Relaxed point defects in TbBiO2Cl2 (P4/nmm)

Each is one defect in a periodic cell, named by the atoms that it adds and removes. Nearby atoms may have rearranged, and its site needn't be the most stable one. Unless it was free, the lattice is the bulk crystal's, which may come from another functional.

One Cl vacancy (Bi16Cl31O32Tb16, charge -1), loosely relaxed in r2SCAN+rVV10:
95
Lattice="7.7851 7.7851 0 -7.7851 7.7851 0 0 0 13.961" pbc="T T T"
Cl -0.966 2.913 0.833
Cl 2.91 2.911 0.832
Cl -4.846 6.812 0.832
Cl -0.945 6.811 0.804
Cl 2.869 6.806 0.793
Cl 6.798 6.821 0.839
Cl -0.971 10.655 0.798
Cl 2.919 10.686 0.817
Tb 0.973 1.01 2.137
Tb -2.963 4.919 2.223
Tb 0.98 4.885 2.175
Tb 4.917 4.923 2.229
Tb 4.885 8.745 2.204
Tb -2.927 8.758 2.187
Tb 0.982 8.767 2.171
Tb 0.968 12.63 2.162
O -6.798 6.807 3.212
O 4.749 6.841 3.229
O -0.945 12.545 3.234
O -0.938 1.016 3.306
O -2.89 2.934 3.316
O 0.974 2.932 3.291
O -0.964 4.871 3.301
O 2.907 4.853 3.31
O -2.843 6.848 3.262
O 0.98 6.828 3.281
O -4.893 8.781 3.299
O -0.967 8.805 3.284
O 2.92 8.81 3.296
O -2.959 10.704 3.315
O 0.99 10.692 3.306
O 2.897 12.605 3.287
Bi -0.978 2.987 4.539
Bi 2.939 2.984 4.548
Bi 2.979 6.846 4.525
Bi -1 6.86 4.527
Bi -0.963 10.77 4.518
Bi 2.917 10.751 4.531
Bi -5.109 7.022 4.708
Bi -0.54 14.96 4.874
Cl 4.785 4.808 5.907
Cl -2.858 4.852 5.912
Cl 0.967 4.865 5.922
Cl -2.96 8.732 5.917
Cl 0.973 8.771 5.927
Cl 4.912 8.752 5.92
Cl 0.976 12.639 5.925
Cl -4.929 10.632 8.05
Cl -0.923 2.86 8.051
Cl -4.89 6.81 8.056
Cl -0.971 6.81 8.074
Cl 2.916 6.81 8.073
Cl -0.986 10.693 8.07
Cl 2.928 10.696 8.067
Cl -0.961 14.587 8.056
Bi -2.921 4.846 9.394
Bi 0.975 4.847 9.392
Bi -6.812 8.742 9.438
Bi -2.919 8.742 9.398
Bi 0.976 8.743 9.385
Bi 4.859 8.744 9.4
Bi -2.927 12.629 9.396
Bi 0.975 12.626 9.411
O -0.974 4.848 10.642
O 2.917 4.846 10.648
O -2.922 6.793 10.646
O 0.972 6.8 10.644
O 4.867 6.793 10.646
O -0.978 8.745 10.646
O 2.923 8.746 10.647
O -2.927 10.692 10.648
O 4.87 10.694 10.648
O -0.983 12.639 10.646
O 0.97 2.903 10.665
O -4.866 8.74 10.667
O 6.806 8.74 10.668
O 0.972 10.696 10.654
O 2.925 12.638 10.652
O 0.97 14.572 10.669
Tb -0.978 2.908 11.792
Tb -4.861 6.792 11.796
Tb -0.971 6.798 11.776
Tb 2.916 6.798 11.776
Tb -4.864 10.693 11.792
Tb -0.976 10.687 11.779
Tb 2.919 10.687 11.781
Tb -0.982 14.577 11.798
Cl 0.966 4.839 13.069
Cl -2.914 4.853 13.088
Cl -6.814 8.74 13.089
Cl -2.927 8.745 13.076
Cl 4.863 8.75 13.084
Cl 0.977 8.758 13.053
Cl -2.922 12.639 13.093
Cl 0.969 12.647 13.089

One Tb vacancy (Bi16Cl32O32Tb15, charge -3), relaxed in r2SCAN+rVV10:
95
Lattice="7.7851 7.7851 0 -7.7851 7.7851 0 0 0 13.961" pbc="T T T"
Cl -1.031 2.977 0.819
Cl -4.805 6.754 0.819
Cl -0.971 6.812 0.792
Cl 2.92 6.812 0.792
Cl 6.754 6.754 0.82
Cl -0.971 10.705 0.792
Cl 2.921 10.704 0.792
Cl -4.806 10.762 0.82
Tb -2.918 4.866 2.145
Tb 4.867 4.866 2.144
Tb 0.974 4.784 2.175
Tb -2.999 8.759 2.175
Tb 0.974 8.758 2.178
Tb 4.948 8.759 2.175
Tb 0.975 12.733 2.174
O -2.928 2.934 3.273
O -4.85 4.856 3.272
O -0.986 4.875 3.272
O 2.935 4.875 3.273
O -2.908 6.798 3.273
O 0.975 6.797 3.262
O 4.856 6.797 3.273
O -0.986 8.758 3.262
O 2.934 8.758 3.262
O -2.907 10.719 3.273
O 0.974 10.719 3.262
O -0.986 12.643 3.273
O 0.974 3.03 3.42
O -4.753 8.759 3.418
O 6.702 8.758 3.42
O 0.975 14.487 3.42
Bi -0.908 2.855 4.508
Bi 2.857 2.856 4.507
Bi -0.996 6.788 4.511
Bi 2.944 6.789 4.511
Bi -4.928 6.878 4.508
Bi -0.994 10.727 4.511
Bi 2.945 10.729 4.511
Bi -0.908 14.66 4.508
Cl -2.918 4.865 5.937
Cl 4.867 4.865 5.937
Cl 0.975 8.758 5.892
Cl 0.975 4.95 5.987
Cl -6.81 8.758 5.991
Cl -2.831 8.758 5.986
Cl 4.781 8.758 5.987
Cl 0.975 12.567 5.986
Cl -0.971 2.917 8.086
Cl 2.918 2.917 8.086
Cl -4.867 6.814 8.086
Cl -0.971 6.813 8.109
Cl 2.918 6.813 8.109
Cl 6.813 6.814 8.087
Cl -0.971 10.703 8.109
Cl 2.918 10.703 8.109
Bi 0.973 0.973 9.415
Bi -2.92 4.865 9.405
Bi 0.973 4.859 9.396
Bi 4.866 4.865 9.406
Bi -2.926 8.758 9.396
Bi 0.973 8.758 9.408
Bi 4.872 8.759 9.396
Bi 0.973 12.657 9.396
O -2.914 2.917 10.659
O 0.974 2.925 10.656
O -4.868 4.871 10.658
O -0.971 4.86 10.659
O 2.917 4.86 10.658
O -2.925 6.814 10.659
O 0.974 6.812 10.663
O 4.871 6.814 10.659
O -4.859 8.758 10.656
O -0.972 8.758 10.662
O 2.918 8.758 10.662
O 6.806 8.758 10.655
O -2.925 10.702 10.659
O 0.973 10.703 10.663
O -0.971 12.656 10.658
O 0.974 14.591 10.656
Tb -0.962 2.908 11.814
Tb 2.909 2.909 11.814
Tb -4.876 6.823 11.814
Tb -0.978 6.806 11.785
Tb 2.925 6.806 11.785
Tb 6.823 6.823 11.814
Tb -0.978 10.71 11.785
Tb 2.925 10.71 11.785
Cl 0.974 0.973 13.047
Cl -2.919 4.866 13.03
Cl 4.866 4.866 13.029
Cl 0.974 4.858 13.068
Cl -2.925 8.758 13.068
Cl 0.974 8.758 13.078
Cl 4.873 8.758 13.068
Cl 0.974 12.658 13.068

One Tb vacancy (Bi16Cl32O32Tb15, charge -2, atomic moments summing to 0.8 μB), relaxed in r2SCAN+rVV10:
95
Lattice="7.7851 7.7851 0 -7.7851 7.7851 0 0 0 13.961" pbc="T T T"
Cl -1.032 2.978 0.84
Cl -4.805 6.753 0.84
Cl -0.973 6.81 0.811
Cl 2.921 6.81 0.811
Cl 6.753 6.754 0.84
Cl -0.973 10.707 0.811
Cl 2.921 10.706 0.811
Cl -4.805 10.763 0.84
Tb -2.918 4.866 2.132
Tb 4.867 4.866 2.132
Tb 0.974 4.789 2.16
Tb -2.992 8.758 2.159
Tb 0.974 8.758 2.166
Tb 4.941 8.758 2.159
Tb 0.975 12.728 2.16
O -2.927 2.932 3.283
O -4.851 4.858 3.279
O -0.986 4.873 3.279
O 2.934 4.873 3.279
O -2.909 6.799 3.283
O 0.975 6.797 3.265
O 4.858 6.799 3.283
O -0.986 8.758 3.262
O 2.934 8.758 3.262
O -2.909 10.717 3.283
O 0.974 10.719 3.265
O -0.986 12.644 3.279
O 0.974 3.033 3.434
O -4.755 8.759 3.417
O 6.704 8.759 3.418
O 0.975 14.484 3.433
Bi -0.918 2.86 4.501
Bi -0.987 6.793 4.51
Bi 2.936 6.793 4.51
Bi -4.918 6.872 4.5
Bi 6.867 6.871 4.5
Bi -4.918 10.645 4.5
Bi -0.987 10.723 4.51
Bi 2.936 10.724 4.51
Cl -2.918 4.866 5.914
Cl 4.867 4.866 5.914
Cl 0.975 8.758 5.874
Cl 0.975 0.973 5.966
Cl 0.975 4.947 5.965
Cl -2.84 8.758 5.965
Cl 4.789 8.758 5.965
Cl 0.974 12.569 5.965
Cl -0.972 2.918 8.074
Cl 2.92 2.918 8.073
Cl -4.865 6.813 8.073
Cl -0.972 6.811 8.095
Cl 2.92 6.812 8.096
Cl 6.813 6.813 8.074
Cl -0.973 10.705 8.095
Cl 2.92 10.705 8.095
Bi 0.973 0.973 9.419
Bi -2.92 4.866 9.414
Bi 0.973 4.861 9.4
Bi 4.866 4.865 9.414
Bi -2.924 8.758 9.4
Bi 0.973 8.758 9.411
Bi 4.871 8.758 9.4
Bi 0.973 12.656 9.4
O -2.913 2.916 10.662
O 0.974 2.926 10.656
O -4.869 4.871 10.661
O -0.97 4.86 10.661
O 2.917 4.86 10.661
O -2.925 6.815 10.662
O 0.974 6.813 10.665
O 4.872 6.815 10.662
O -4.858 8.758 10.655
O -0.972 8.758 10.663
O 2.918 8.758 10.663
O 6.805 8.758 10.655
O -2.925 10.701 10.662
O 0.974 10.703 10.665
O -0.969 12.656 10.661
O 0.974 14.59 10.656
Tb -0.961 2.907 11.816
Tb 2.908 2.907 11.816
Tb -4.877 6.824 11.816
Tb -0.978 6.806 11.787
Tb 2.925 6.806 11.787
Tb 6.824 6.824 11.816
Tb -0.978 10.71 11.787
Tb 2.925 10.71 11.787
Cl 0.974 0.973 13.05
Cl -2.919 4.866 13.04
Cl 4.867 4.865 13.04
Cl 0.974 4.859 13.078
Cl -2.924 8.758 13.078
Cl 0.974 8.758 13.09
Cl 4.872 8.758 13.078
Cl 0.974 12.657 13.078

One Bi vacancy (Bi15Cl32O32Tb16, charge -3), relaxed in r2SCAN+rVV10:
95
Lattice="7.7851 7.7851 0 -7.7851 7.7851 0 0 0 13.961" pbc="T T T"
Cl -0.969 2.914 0.867
Cl -4.868 6.814 0.867
Cl -0.976 6.807 0.911
Cl 2.923 6.807 0.91
Cl -4.867 10.7 0.867
Cl -0.975 10.707 0.91
Cl 2.922 10.707 0.91
Cl -0.968 14.6 0.867
Tb -2.918 4.864 2.174
Tb 0.974 4.869 2.17
Tb -6.811 8.757 2.16
Tb -2.914 8.757 2.169
Tb 0.974 8.757 2.182
Tb 4.862 8.757 2.169
Tb -2.919 12.649 2.173
Tb 0.975 12.645 2.17
O -0.971 0.972 3.292
O -2.916 2.917 3.301
O 0.974 2.917 3.293
O -4.865 4.867 3.301
O -0.971 4.861 3.301
O 2.92 4.861 3.301
O -6.81 6.812 3.293
O -2.921 6.811 3.301
O 0.974 6.811 3.309
O 4.87 6.811 3.301
O -4.865 8.757 3.292
O -0.972 8.757 3.309
O 2.921 8.757 3.309
O -2.921 10.703 3.301
O 0.975 10.703 3.309
O -0.972 12.652 3.3
Bi -0.964 2.911 4.569
Bi -4.872 6.819 4.569
Bi -0.976 6.807 4.568
Bi 2.925 6.807 4.568
Bi -4.872 10.696 4.569
Bi -0.975 10.707 4.568
Bi 2.924 10.708 4.568
Bi -0.963 14.603 4.569
Cl -2.918 4.864 5.846
Cl -2.918 12.65 5.846
Cl 0.974 4.851 5.858
Cl -6.81 8.757 5.854
Cl -2.929 8.757 5.857
Cl 0.975 8.756 5.857
Cl 4.878 8.755 5.857
Cl 0.975 12.661 5.857
Cl -0.994 2.934 8.036
Cl -4.848 6.795 8.036
Cl -0.961 6.823 7.991
Cl 2.906 6.822 7.991
Cl 6.795 6.794 8.036
Cl -4.847 10.72 8.036
Cl -0.96 10.689 7.991
Cl 2.907 10.688 7.991
Bi 0.971 4.75 9.417
Bi -2.921 4.865 9.36
Bi 4.865 4.865 9.36
Bi -3.037 8.758 9.416
Bi 0.972 8.759 9.398
Bi 4.984 8.759 9.417
Bi 0.97 12.767 9.413
O -2.936 2.948 10.629
O -4.836 4.85 10.63
O -1.005 4.88 10.63
O 2.949 4.88 10.629
O -2.905 6.781 10.63
O 0.973 6.805 10.648
O 4.85 6.78 10.63
O -0.976 8.757 10.648
O 2.921 8.757 10.648
O -2.905 10.734 10.63
O 0.973 10.707 10.649
O -1.002 12.635 10.629
O 0.973 3.093 10.79
O -4.693 8.757 10.788
O 6.638 8.757 10.789
O 0.972 14.422 10.788
Tb -0.945 2.89 11.727
Tb 2.89 2.889 11.727
Tb -4.894 6.84 11.727
Tb -0.981 6.805 11.734
Tb 2.927 6.805 11.734
Tb 6.839 6.84 11.727
Tb -0.981 10.71 11.733
Tb 2.925 10.71 11.733
Cl -2.92 4.864 13.14
Cl -6.811 8.757 13.126
Cl 0.973 8.756 13.149
Cl -2.918 12.65 13.14
Cl 0.973 4.949 13.187
Cl -2.834 8.757 13.186
Cl 4.779 8.757 13.186
Cl 0.973 12.566 13.185

One Bi vacancy (Bi15Cl32O32Tb16, charge -2, atomic moments summing to 0.8 μB), loosely relaxed in r2SCAN+rVV10:
95
Lattice="7.7851 7.7851 0 -7.7851 7.7851 0 0 0 13.961" pbc="T T T"
Cl -0.97 2.915 0.856
Cl -4.868 6.813 0.855
Cl -0.974 6.808 0.895
Cl 2.921 6.807 0.896
Cl -4.867 10.701 0.856
Cl -0.974 10.705 0.895
Cl 2.921 10.706 0.896
Cl -0.969 14.599 0.855
Tb -2.918 4.864 2.169
Tb 0.974 4.87 2.164
Tb -6.811 8.757 2.155
Tb -2.913 8.757 2.164
Tb 0.974 8.757 2.178
Tb 4.861 8.757 2.163
Tb -2.918 12.649 2.169
Tb 0.974 12.644 2.164
O -0.972 0.972 3.287
O -2.916 2.917 3.299
O 0.974 2.918 3.288
O -4.865 4.867 3.298
O -0.971 4.862 3.298
O 2.92 4.862 3.298
O -6.811 6.811 3.288
O -2.921 6.812 3.299
O 0.974 6.81 3.307
O 4.869 6.811 3.298
O -4.865 8.757 3.287
O -0.973 8.757 3.306
O 2.921 8.757 3.306
O -2.921 10.702 3.299
O 0.974 10.703 3.307
O -0.971 12.651 3.298
Bi -0.962 2.909 4.56
Bi -4.874 6.82 4.559
Bi -0.975 6.807 4.56
Bi 2.925 6.807 4.56
Bi -4.874 10.694 4.559
Bi -0.975 10.707 4.56
Bi 2.924 10.707 4.56
Bi -0.963 14.605 4.559
Cl -2.918 4.865 5.86
Cl 0.974 4.851 5.873
Cl -6.811 8.757 5.86
Cl -2.936 8.757 5.874
Cl 0.975 8.757 5.87
Cl 4.884 8.756 5.874
Cl -2.917 12.649 5.86
Cl 0.975 12.662 5.873
Cl -0.963 6.825 8.015
Cl 2.909 6.823 8.015
Cl -0.962 10.689 8.015
Cl 2.908 10.689 8.015
Cl -0.98 2.936 8.07
Cl 2.926 2.937 8.07
Cl -4.86 6.793 8.07
Cl -0.979 14.577 8.07
Bi 0.972 4.758 9.428
Bi -2.92 4.865 9.371
Bi 4.865 4.865 9.371
Bi -3.029 8.757 9.418
Bi 0.973 8.758 9.394
Bi 4.974 8.758 9.42
Bi 0.972 12.758 9.427
O -2.932 2.941 10.632
O -4.841 4.849 10.634
O -1 4.881 10.634
O 2.944 4.88 10.634
O -2.908 6.788 10.632
O 0.973 6.808 10.643
O 4.854 6.788 10.632
O -0.983 8.757 10.632
O 2.928 8.757 10.633
O -2.908 10.726 10.631
O 0.973 10.705 10.643
O -0.999 12.634 10.634
O 0.973 3.072 10.774
O -4.707 8.757 10.775
O 6.651 8.757 10.777
O 0.973 14.443 10.774
Tb -0.948 2.897 11.744
Tb 2.893 2.897 11.744
Tb -4.891 6.832 11.744
Tb -0.979 6.807 11.746
Tb 2.925 6.807 11.747
Tb -0.979 10.707 11.747
Tb 2.924 10.708 11.747
Tb -0.948 14.617 11.744
Cl 0.974 0.972 13.111
Cl -2.919 4.865 13.122
Cl 0.974 8.756 13.122
Cl -2.919 12.649 13.122
Cl 0.973 4.942 13.162
Cl -2.841 8.757 13.163
Cl 4.786 8.757 13.164
Cl 0.973 12.572 13.162

One interstitial O atom (Bi16Cl32O33Tb16, charge -2), loosely relaxed in r2SCAN+rVV10:
97
Lattice="7.7851 7.7851 0 -7.7851 7.7851 0 0 0 13.961" pbc="T T T"
Cl 2.915 6.751 0.904
Cl 2.916 10.76 0.903
Cl 2.931 2.983 0.989
Cl -1.115 3.098 0.954
Cl -4.854 6.746 0.986
Cl -0.846 6.668 0.952
Cl -0.85 10.842 0.951
Cl -1.12 14.412 0.956
Tb -2.926 4.875 2.217
Tb 0.977 4.858 2.216
Tb -6.798 8.755 2.166
Tb -2.925 8.756 2.175
Tb 0.978 8.755 2.203
Tb 4.86 8.755 2.197
Tb -2.927 12.636 2.219
Tb 0.976 12.653 2.213
O -0.971 0.97 3.284
O 0.963 2.9 3.328
O -6.822 6.825 3.326
O -2.906 6.827 3.338
O -4.864 8.756 3.324
O -0.972 8.755 3.299
O 2.921 8.756 3.323
O -2.906 10.684 3.339
O 4.851 10.697 3.35
O -0.973 4.866 3.382
O 2.917 4.873 3.377
O 0.987 6.814 3.353
O 4.85 6.814 3.351
O 0.987 10.697 3.351
O -0.972 12.644 3.381
O 2.918 12.638 3.375
Bi -0.978 2.916 4.577
Bi -4.866 6.811 4.579
Bi -0.966 6.81 4.587
Bi 2.921 6.809 4.603
Bi 6.806 6.809 4.576
Bi -4.866 10.699 4.581
Bi -0.966 10.701 4.587
Bi 2.922 10.702 4.6
Cl -2.907 4.868 5.91
Cl 0.962 4.851 5.91
Cl -6.811 8.755 5.913
Cl -2.919 8.755 5.918
Cl 0.978 8.757 5.917
Cl 4.869 8.756 5.914
Cl -2.905 12.644 5.91
Cl 0.964 12.661 5.91
Cl -1.017 2.93 8.024
Cl 2.923 2.983 7.97
Cl -4.862 6.744 7.97
Cl -0.92 6.788 8.018
Cl 2.922 6.797 8.026
Cl 6.77 6.799 8.024
Cl -0.918 10.725 8.017
Cl 2.922 10.718 8.027
Bi 0.932 0.973 9.318
Bi -2.864 8.758 9.297
Bi 0.996 4.833 9.423
Bi -2.941 4.896 9.425
Bi 0.999 8.758 9.394
Bi 4.845 8.757 9.399
Bi -2.94 12.62 9.421
Bi 0.996 12.682 9.427
O -4.847 8.757 10.283
O 0.942 2.847 10.638
O 2.921 4.875 10.614
O 0.994 6.805 10.647
O -6.842 6.883 10.639
O -2.875 6.879 10.622
O -0.904 8.757 10.607
O 6.749 8.757 10.614
O -2.874 10.637 10.621
O 0.994 10.709 10.648
O 2.921 12.641 10.617
O -0.968 4.863 10.658
O 4.848 6.807 10.651
O 2.919 8.757 10.663
O 4.848 10.707 10.652
O -0.969 12.651 10.659
Tb -0.995 2.905 11.774
Tb -0.947 6.825 11.768
Tb 2.92 6.778 11.782
Tb 6.789 6.824 11.775
Tb -4.857 7.03 11.778
Tb -4.857 10.489 11.773
Tb -0.948 10.689 11.768
Tb 2.92 10.736 11.783
O -4.936 8.761 12.867
Cl 0.997 4.798 13.079
Cl -2.944 4.935 13.068
Cl 1.062 8.756 13.141
Cl 4.748 8.756 13.146
Cl -2.947 12.576 13.068
Cl 0.995 12.713 13.08
Cl 0.254 0.972 13.336
Cl -2.292 8.755 13.28

One interstitial O atom (Bi16Cl32O33Tb16, charge -1, atomic moments summing to 0.8 μB), relaxed in r2SCAN+rVV10:
97
Lattice="7.7851 7.7851 0 -7.7851 7.7851 0 0 0 13.961" pbc="T T T"
Cl -1.07 3.031 0.927
Cl -0.902 6.732 0.917
Cl 2.918 6.787 0.881
Cl 2.918 10.726 0.881
Cl -0.902 10.78 0.917
Cl -1.07 14.481 0.927
Cl 2.931 3.035 0.981
Cl -4.854 6.693 0.98
Tb -2.925 4.865 2.216
Tb 0.976 4.866 2.212
Tb 4.86 4.862 2.216
Tb -6.803 8.756 2.186
Tb -2.923 8.756 2.191
Tb 0.974 8.756 2.202
Tb 4.862 8.756 2.201
Tb 0.976 12.646 2.213
O -0.969 0.971 3.302
O 0.967 2.909 3.329
O -6.818 6.818 3.329
O -2.911 6.819 3.338
O 0.981 6.816 3.342
O 4.856 6.817 3.345
O -4.865 8.756 3.321
O -0.976 8.756 3.312
O 2.919 8.756 3.326
O -2.911 10.693 3.338
O 0.981 10.695 3.342
O 4.856 10.695 3.345
O -0.972 4.866 3.359
O 2.918 4.881 3.37
O -0.972 12.646 3.359
O 2.918 12.631 3.37
Bi -0.975 2.919 4.58
Bi 2.919 2.923 4.583
Bi -4.866 6.805 4.583
Bi -0.97 6.808 4.585
Bi 2.919 6.812 4.599
Bi -0.969 10.704 4.585
Bi 2.92 10.7 4.599
Bi -0.975 14.593 4.58
Cl -2.91 4.867 5.921
Cl 0.967 4.855 5.92
Cl -6.809 8.756 5.918
Cl -2.919 8.756 5.922
Cl 0.973 8.756 5.922
Cl 4.871 8.756 5.922
Cl -2.91 12.646 5.921
Cl 0.967 12.657 5.92
Cl -0.993 2.922 8.041
Cl 2.923 2.955 8.008
Cl -4.862 6.773 8.008
Cl -0.938 6.796 8.035
Cl 2.919 6.799 8.04
Cl 6.792 6.806 8.041
Cl -0.938 10.717 8.035
Cl 2.919 10.714 8.04
Bi 0.947 0.971 9.336
Bi -2.875 8.757 9.316
Bi -2.931 4.873 9.4
Bi 0.993 4.852 9.406
Bi 4.854 4.856 9.4
Bi 0.995 8.757 9.393
Bi 4.853 8.757 9.395
Bi 0.993 12.662 9.406
O -4.842 8.757 10.422
O 0.965 2.87 10.647
O -0.968 4.862 10.647
O 2.922 4.869 10.628
O -2.892 6.846 10.624
O 0.989 6.807 10.646
O 4.854 6.808 10.647
O -6.82 6.858 10.647
O -0.931 8.757 10.613
O 6.775 8.757 10.616
O -2.892 10.667 10.624
O 0.989 10.707 10.646
O 4.854 10.705 10.647
O 2.922 12.644 10.628
O -0.968 12.652 10.647
O 2.921 8.757 10.665
Tb -4.849 6.931 11.745
Tb -4.849 10.582 11.745
Tb -0.99 2.914 11.769
Tb -0.952 6.815 11.765
Tb 2.921 6.789 11.78
Tb 6.794 6.815 11.769
Tb -0.952 10.699 11.765
Tb 2.921 10.725 11.78
O -4.978 8.757 13.045
Cl 0.98 4.829 13.082
Cl -2.929 4.906 13.07
Cl 0.999 8.756 13.118
Cl 4.825 8.757 13.122
Cl -2.929 12.607 13.07
Cl 0.98 12.683 13.082
Cl 0.477 0.971 13.236
Cl -2.533 8.756 13.177

One interstitial Cl atom (Bi16Cl33O32Tb16, charge +1), relaxed in r2SCAN+rVV10:
97
Lattice="7.7851 7.7851 0 -7.7851 7.7851 0 0 0 13.961" pbc="T T T"
Cl -1.001 2.826 0.837
Cl -4.93 6.78 0.851
Cl -0.982 6.815 0.861
Cl 2.967 6.819 0.911
Cl 2.918 10.693 0.859
Cl -0.974 10.752 0.91
Cl 6.807 6.808 0.954
Cl 3.18 3.246 1.187
Tb -2.916 4.878 2.178
Tb 0.993 4.931 2.25
Tb -2.864 8.785 2.246
Tb 0.997 8.785 2.199
Tb 4.877 8.772 2.239
Tb 0.985 12.667 2.237
Tb 4.984 4.987 2.343
Tb 0.92 0.928 2.415
O -2.908 2.946 3.329
O 0.987 2.959 3.343
O -4.844 4.881 3.331
O -0.971 4.884 3.313
O -2.905 6.823 3.317
O 0.98 6.846 3.349
O -4.833 8.783 3.336
O -0.946 8.77 3.346
O 2.928 8.777 3.345
O 0.989 10.717 3.342
O 2.954 4.918 3.394
O 4.894 6.871 3.448
O 6.784 8.772 3.443
O -2.872 10.743 3.39
O -0.916 12.683 3.444
O 0.984 14.575 3.44
Bi -0.982 2.981 4.611
Bi 2.95 2.956 4.61
Bi -4.81 6.809 4.61
Bi -0.959 6.834 4.589
Bi 2.917 6.867 4.64
Bi -0.923 10.705 4.636
Bi 2.937 10.726 4.588
Bi 6.832 6.835 4.73
Cl 0.99 0.99 5.914
Cl -2.916 4.874 5.924
Cl 0.961 4.874 5.922
Cl -2.908 8.749 5.925
Cl 0.971 8.758 5.929
Cl 4.866 4.866 5.953
Cl 4.847 8.794 5.966
Cl 1.01 12.64 5.963
Cl -1.004 2.906 8.016
Cl -4.873 6.778 8.017
Cl -0.995 6.774 8.014
Cl 2.859 6.799 7.977
Cl 6.791 6.791 7.989
Cl -4.903 10.663 8.026
Cl -0.973 10.653 7.975
Cl 2.893 10.684 8.011
Bi -2.963 12.601 9.212
Bi -2.954 4.818 9.347
Bi 0.894 4.84 9.329
Bi -6.869 8.695 9.329
Bi -2.936 8.671 9.326
Bi 4.793 8.733 9.303
Bi 0.95 12.568 9.303
Bi 0.931 8.71 9.35
O 2.885 4.859 10.501
O 4.781 6.756 10.492
O 6.737 8.697 10.549
O -2.913 10.666 10.495
O -1.025 12.569 10.496
O 0.919 2.863 10.611
O -1.01 4.826 10.622
O -2.94 6.764 10.618
O 0.927 6.768 10.606
O -4.893 8.694 10.589
O -1.008 8.706 10.611
O 2.877 8.72 10.595
O 0.94 10.663 10.593
O 4.812 10.668 10.593
O 2.888 12.592 10.589
O 0.912 14.529 10.556
Tb -4.832 10.721 11.528
Tb 6.661 6.667 11.598
Tb -1.054 2.867 11.693
Tb -4.898 6.72 11.688
Tb 2.882 6.769 11.7
Tb -1.008 10.665 11.7
Tb 2.872 10.653 11.74
Tb -0.999 6.774 11.759
Cl -7.065 8.382 12.739
Cl 4.852 4.851 12.984
Cl 4.842 8.679 13.025
Cl 0.908 12.615 13.032
Cl -2.936 4.843 13.076
Cl 1.018 4.876 13.096
Cl 0.956 8.741 13.079
Cl -2.923 8.82 13.094
Cl 1.926 1.93 13.948

One interstitial Cl atom (Bi16Cl33O32Tb16, charge -1), relaxed in r2SCAN+rVV10:
97
Lattice="7.7851 7.7851 0 -7.7851 7.7851 0 0 0 13.961" pbc="T T T"
Cl 2.919 3.587 0.922
Cl -4.862 6.144 0.912
Cl 2.92 6.885 0.922
Cl 2.92 10.628 0.919
Cl -1.038 2.998 0.968
Cl -0.9 6.722 0.967
Cl -0.907 10.788 0.965
Cl -1.043 14.514 0.966
Tb 0.958 0.975 2.169
Tb -2.904 8.759 2.167
Tb -2.912 4.803 2.275
Tb 0.97 4.927 2.28
Tb 4.87 4.928 2.277
Tb 0.992 8.757 2.25
Tb 4.849 8.758 2.251
Tb 0.969 12.589 2.273
O -4.865 8.758 3.233
O -0.962 0.973 3.344
O 0.983 2.913 3.321
O -6.801 6.818 3.315
O -2.928 6.818 3.315
O -0.983 8.758 3.341
O -2.928 10.698 3.318
O -0.973 4.865 3.425
O 0.976 6.844 3.42
O 4.865 6.844 3.419
O 2.92 8.758 3.399
O 0.976 10.672 3.415
O 4.865 10.672 3.417
O 2.92 12.596 3.447
O -0.972 12.65 3.422
O 2.92 4.921 3.454
Bi -0.949 2.907 4.617
Bi -4.864 6.815 4.557
Bi -0.997 6.827 4.616
Bi -4.864 10.702 4.561
Bi -0.995 10.692 4.614
Bi -0.948 14.61 4.614
Bi 2.921 6.827 4.674
Bi 2.92 10.691 4.67
Cl -2.922 4.884 5.949
Cl -6.784 8.756 5.915
Cl -2.947 8.757 5.913
Cl -2.919 12.63 5.95
Cl 0.976 12.668 5.948
Cl 0.975 4.846 5.951
Cl 0.941 8.759 5.97
Cl 4.899 8.758 5.972
Cl -0.956 2.915 8.008
Cl -4.867 6.837 8.045
Cl -0.994 6.811 8.009
Cl 2.918 6.776 7.986
Cl -4.866 10.674 8.044
Cl -0.993 10.7 8.009
Cl 2.917 10.735 7.987
Cl -0.955 14.595 8.008
Bi 0.983 4.84 9.342
Bi -2.935 4.887 9.344
Bi 0.984 8.754 9.286
Bi 4.849 8.754 9.285
Bi -2.933 12.623 9.344
Bi 0.983 12.671 9.344
Bi -6.812 8.754 9.398
Bi -2.922 8.755 9.4
O -0.975 4.862 10.534
O 1.004 6.811 10.541
O 4.832 6.81 10.54
O -0.92 8.755 10.511
O 6.754 8.754 10.506
O 1.003 10.7 10.543
O 4.832 10.7 10.54
O -0.975 12.646 10.536
O 0.976 2.907 10.639
O -4.868 4.873 10.615
O 2.918 4.853 10.612
O -6.809 6.819 10.642
O -2.927 6.819 10.643
O 2.917 8.755 10.557
O -2.926 10.691 10.644
O -4.867 8.755 10.721
Tb -1.037 2.92 11.68
Tb -0.912 6.802 11.682
Tb 2.918 6.826 11.707
Tb 6.747 6.804 11.682
Tb -0.913 10.705 11.685
Tb 2.919 10.684 11.708
Tb 2.915 2.932 11.787
Tb -4.868 6.794 11.789
Cl 0.299 0.97 13.042
Cl -2.835 4.794 12.992
Cl 0.893 4.927 12.99
Cl 1.051 8.756 13.04
Cl 4.788 8.756 13.038
Cl 0.89 12.582 12.994
Cl -2.842 12.716 12.993
Cl -2.244 8.75 13.051
Cl -4.868 8.761 13.95
